Relaxed crystal structures

SiB4O8 (I-42m), relaxed in r2SCAN:
{"group": "I-42m", "cell": {"a": 9.218, "c": 4.411}, "sites": [["Si", "2a", 0, 0, 0], ["B", "8i", 0.201, 0.201, 0.1167], ["O", "8i", 0.1021, 0.1021, 0.2142], ["O", "8i", 0.2171, 0.2171, 0.8085]]}

KMn4O8 (Cm), relaxed in r2SCAN:
{"group": "Im", "cell": {"a": 10.08, "b": 2.865, "c": 9.595, "beta": 89.9}, "sites": [["K", "2a", 0, 0.5, 0], ["Mn", "2a", 0.3555, 0, 0.1681], ["Mn", "2a", 0.8397, 0, 0.3497], ["Mn", "2a", 0.6466, 0, 0.8325], ["Mn", "2a", 0.1722, 0, 0.6553], ["O", "2a", 0.1411, 0, 0.2051], ["O", "2a", 0.8032, 0, 0.1526], ["O", "2a", 0.8362, 0, 0.8034], ["O", "2a", 0.2127, 0, 0.8514], ["O", "2a", 0.5569, 0, 0.1806], ["O", "2a", 0.8476, 0, 0.5401], ["O", "2a", 0.4585, 0, 0.834], ["O", "2a", 0.1583, 0, 0.462]]}

RbMn4O8 (Cm), relaxed in r2SCAN:
{"group": "Im", "cell": {"a": 10.03, "b": 2.884, "c": 9.784, "beta": 90.67}, "sites": [["Rb", "2a", 0, 0.5, 0], ["Mn", "2a", 0.3508, 0, 0.167], ["Mn", "2a", 0.8378, 0, 0.3534], ["Mn", "2a", 0.647, 0, 0.8379], ["Mn", "2a", 0.1718, 0, 0.6561], ["O", "2a", 0.1371, 0, 0.2146], ["O", "2a", 0.8028, 0, 0.1594], ["O", "2a", 0.8353, 0, 0.7995], ["O", "2a", 0.2107, 0, 0.8494], ["O", "2a", 0.5555, 0, 0.1749], ["O", "2a", 0.8379, 0, 0.5415], ["O", "2a", 0.4576, 0, 0.8451], ["O", "2a", 0.1648, 0, 0.4652]]}

RbMn4O8 (Cm), relaxed in r2SCANh:
{"group": "Im", "cell": {"a": 10.042, "b": 2.876, "c": 9.77, "beta": 90.87}, "sites": [["Rb", "2a", 0, 0.5, 0], ["Mn", "2a", 0.3489, 0, 0.1679], ["Mn", "2a", 0.8383, 0, 0.3547], ["Mn", "2a", 0.6468, 0, 0.839], ["Mn", "2a", 0.173, 0, 0.657], ["O", "2a", 0.1339, 0, 0.2167], ["O", "2a", 0.8034, 0, 0.1608], ["O", "2a", 0.8332, 0, 0.8005], ["O", "2a", 0.2121, 0, 0.8496], ["O", "2a", 0.558, 0, 0.1756], ["O", "2a", 0.8367, 0, 0.5422], ["O", "2a", 0.4573, 0, 0.8479], ["O", "2a", 0.1655, 0, 0.4661]]}

CsMn4O8 (Cm), relaxed in r2SCAN:
{"group": "Im", "cell": {"a": 10.071, "b": 2.936, "c": 9.899, "beta": 90.95}, "sites": [["Cs", "2a", 0, 0.5, 0], ["Mn", "2a", 0.3478, 0, 0.1649], ["Mn", "2a", 0.8384, 0, 0.354], ["Mn", "2a", 0.647, 0, 0.8417], ["Mn", "2a", 0.1705, 0, 0.6573], ["O", "2a", 0.1362, 0, 0.2222], ["O", "2a", 0.7997, 0, 0.1629], ["O", "2a", 0.8325, 0, 0.7943], ["O", "2a", 0.2134, 0, 0.848], ["O", "2a", 0.555, 0, 0.1737], ["O", "2a", 0.836, 0, 0.541], ["O", "2a", 0.4572, 0, 0.8484], ["O", "2a", 0.1665, 0, 0.4677]]}

TlMn4O8 (Cm), relaxed in r2SCAN:
{"group": "Im", "cell": {"a": 10.096, "b": 2.872, "c": 9.761, "beta": 90.62}, "sites": [["Tl", "2a", 0.003, 0.5, 0.005], ["Mn", "2a", 0.3569, 0, 0.1701], ["Mn", "2a", 0.8439, 0, 0.3556], ["Mn", "2a", 0.6515, 0, 0.84], ["Mn", "2a", 0.1764, 0, 0.6591], ["O", "2a", 0.1431, 0, 0.2155], ["O", "2a", 0.8073, 0, 0.161], ["O", "2a", 0.8389, 0, 0.8029], ["O", "2a", 0.2178, 0, 0.8521], ["O", "2a", 0.561, 0, 0.179], ["O", "2a", 0.8466, 0, 0.544], ["O", "2a", 0.4632, 0, 0.8454], ["O", "2a", 0.1678, 0, 0.4676]]}

AgMn4O8 (Cm), relaxed in r2SCAN:
{"group": "Im", "cell": {"a": 9.975, "b": 2.857, "c": 9.554, "beta": 91.33}, "sites": [["Ag", "2a", 0, 0, 0], ["Mn", "2a", 0.3587, 0, 0.1718], ["Mn", "2a", 0.8396, 0, 0.3531], ["Mn", "2a", 0.6467, 0, 0.8307], ["Mn", "2a", 0.1747, 0, 0.6527], ["O", "2a", 0.1408, 0, 0.2006], ["O", "2a", 0.8064, 0, 0.1542], ["O", "2a", 0.8415, 0, 0.8077], ["O", "2a", 0.2112, 0, 0.851], ["O", "2a", 0.5587, 0, 0.1729], ["O", "2a", 0.8464, 0, 0.544], ["O", "2a", 0.4595, 0, 0.84], ["O", "2a", 0.1623, 0, 0.4588]]}

RbMn4O8 (P2/m), relaxed in r2SCAN:
{"group": "P2/m", "cell": {"a": 10.052, "b": 2.884, "c": 9.774, "beta": 90.16}, "sites": [["Rb", "1b", 0, 0.5, 0], ["Rb", "1g", 0.5, 0, 0.5], ["Mn", "2m", 0.3497, 0, 0.1563], ["Mn", "2n", 0.8547, 0.5, 0.671], ["Mn", "2m", 0.8363, 0, 0.3545], ["Mn", "2n", 0.3306, 0.5, 0.8406], ["O", "2m", 0.1345, 0, 0.2061], ["O", "2m", 0.5534, 0, 0.1797], ["O", "2n", 0.6679, 0.5, 0.7107], ["O", "2n", 0.0443, 0.5, 0.6564], ["O", "2m", 0.8005, 0, 0.162], ["O", "2m", 0.8371, 0, 0.5449], ["O", "2n", 0.2902, 0.5, 0.6465], ["O", "2n", 0.3393, 0.5, 0.0294]]}

AgMn4O8 (P2/m), relaxed in r2SCAN:
{"group": "P2/m", "cell": {"a": 10.117, "b": 2.854, "c": 9.474, "beta": 88.83}, "sites": [["Ag", "1a", 0, 0, 0], ["Ag", "1h", 0.5, 0.5, 0.5], ["Mn", "2m", 0.3483, 0, 0.1516], ["Mn", "2n", 0.868, 0.5, 0.6848], ["Mn", "2m", 0.828, 0, 0.3636], ["Mn", "2n", 0.3406, 0.5, 0.8282], ["O", "2m", 0.1246, 0, 0.1844], ["O", "2m", 0.5438, 0, 0.1985], ["O", "2n", 0.6819, 0.5, 0.7155], ["O", "2n", 0.0556, 0.5, 0.662], ["O", "2m", 0.7881, 0, 0.1692], ["O", "2m", 0.8524, 0, 0.5571], ["O", "2n", 0.301, 0.5, 0.6257], ["O", "2n", 0.3523, 0.5, 0.0203]]}

RbMn4O8 (C2/m), relaxed in r2SCAN:
{"group": "C2/m", "cell": {"a": 10.033, "b": 5.685, "c": 7.571, "beta": 114.94}, "sites": [["Rb", "2a", 0, 0, 0], ["Mn", "2c", 0, 0, 0.5], ["Mn", "2d", 0, 0.5, 0.5], ["Mn", "4f", 0.25, 0.25, 0.5], ["O", "4i", 0.2108, 0, 0.642], ["O", "4i", 0.2739, 0, 0.3537], ["O", "8j", 0.0403, 0.2467, 0.3602]]}

RbMn4O8 (P21/m), relaxed in r2SCAN:
{"group": "P2_1/m", "cell": {"a": 10.055, "b": 5.758, "c": 9.822, "beta": 89.92}, "sites": [["Rb", "2a", 0, 0, 0], ["Rb", "2e", 0.5202, 0.25, 0.5246], ["Mn", "2e", 0.349, 0.25, 0.1539], ["Mn", "2e", 0.653, 0.25, 0.8479], ["Mn", "4f", 0.856, -0.0003, 0.6722], ["Mn", "2e", 0.8355, 0.25, 0.3562], ["Mn", "2e", 0.165, 0.25, 0.6432], ["Mn", "4f", 0.3308, 0, 0.8385], ["O", "2e", 0.1315, 0.25, 0.2057], ["O", "2e", 0.8684, 0.25, 0.7943], ["O", "2e", 0.5529, 0.25, 0.1802], ["O", "2e", 0.4477, 0.25, 0.82], ["O", "4f", 0.6703, -0.0002, 0.7153], ["O", "4f", 0.0454, 0, 0.6541], ["O", "2e", 0.8003, 0.25, 0.1645], ["O", "2e", 0.1998, 0.25, 0.8352], ["O", "2e", 0.8355, 0.25, 0.5464], ["O", "2e", 0.1631, 0.25, 0.4535], ["O", "4f", 0.2915, 0.0001, 0.6449], ["O", "4f", 0.3379, 0.0005, 0.0266]]}
